Relaxed crystal structures

AuSi (Pnma), relaxed in r2SCAN:
{"group": "Pnma", "cell": {"a": 7.306, "b": 3.911, "c": 5.267}, "sites": [["Au", "4c", -0.078, 0.25, 0.1684], ["Si", "4c", 0.1276, 0.25, 0.5537]]}

PtSi (Pnma), no spin, relaxed in r2SCAN:
{"group": "Pnma", "cell": {"a": 5.618, "b": 3.608, "c": 5.949}, "sites": [["Pt", "4c", -0.0071, 0.25, 0.1939], ["Si", "4c", 0.1777, 0.25, 0.5823]]}
